Relaxed surfaces of CuTe2Al3As2 (P-4m2)

Miller indices refer to the conventional cell with roughly a = 4.1 Å, c = 11.8 Å. A slab's termination, or an adsorbate's site, needn't be the most stable one. Unless it was free, the lattice is the bulk crystal's, which may come from another functional.

A (001) slab (3 Al, 2 As, 1 Cu and 2 Te atoms), relaxed in r2SCAN with the first 4 atoms held:
8
Lattice="4.1194 0 0 0 4.1194 0 0 0 24.5599" pbc="T T F"
Al 2.06 2.06 10.264
As 2.06 0 11.646
Al 0 0 13.032
As 0 2.06 14.419
Cu 0 0 7.324
Te 0 2.06 8.547
Al 2.06 2.06 15.863
Te 2.06 0 17.435
